Relaxed crystal structures

LiAl5O8 (P4332), relaxed in r2SCAN:
{"group": "P4_332", "cell": {"a": 7.906}, "sites": [["Li", "4a", 0.125, 0.125, 0.125], ["Al", "8c", 0.4979, 0.4979, 0.4979], ["Al", "12d", 0.125, 0.6311, 0.6189], ["O", "8c", 0.3647, 0.3647, 0.3647], ["O", "24e", 0.1148, 0.8674, 0.1154]]}

KBO2 (R-3c), relaxed in r2SCAN:
{"group": "R-3c", "cell": {"a": 12.755, "c": 7.241}, "sites": [["K", "18e", 0.4391, 0, 0.25], ["B", "18e", 0.1132, 0, 0.25], ["O", "18e", 0.2163, 0, 0.25], ["O", "18e", 0.8917, 0, 0.25]]}

Cs8In2O7 (P21/c), relaxed in r2SCAN:
{"group": "P2_1/c", "cell": {"a": 7.482, "b": 18.831, "c": 7.294, "beta": 118.89}, "sites": [["Cs", "4e", 0.219, 0.1929, 0.454], ["Cs", "4e", 0.2331, 0.5041, 0.9661], ["Cs", "4e", 0.2389, 0.7073, 0.9591], ["Cs", "4e", 0.3598, 0.0849, 0.0072], ["In", "4e", 0.1462, 0.5977, 0.5007], ["O", "2a", 0, 0, 0], ["O", "4e", 0.0407, 0.1778, 0.9877], ["O", "4e", 0.1567, 0.6068, 0.223], ["O", "4e", 0.4295, 0.5984, 0.7655]]}

K2Ga4O7 (P-31m), relaxed in r2SCAN:
{"group": "P-31m", "cell": {"a": 5.122, "c": 6.801}, "sites": [["K", "2c", "1/3", "2/3", 0], ["Ga", "2d", "1/3", "2/3", 0.5], ["Ga", "2e", 0, 0, 0.2709], ["O", "1a", 0, 0, 0], ["O", "6k", 0.352, 0, 0.337]]}
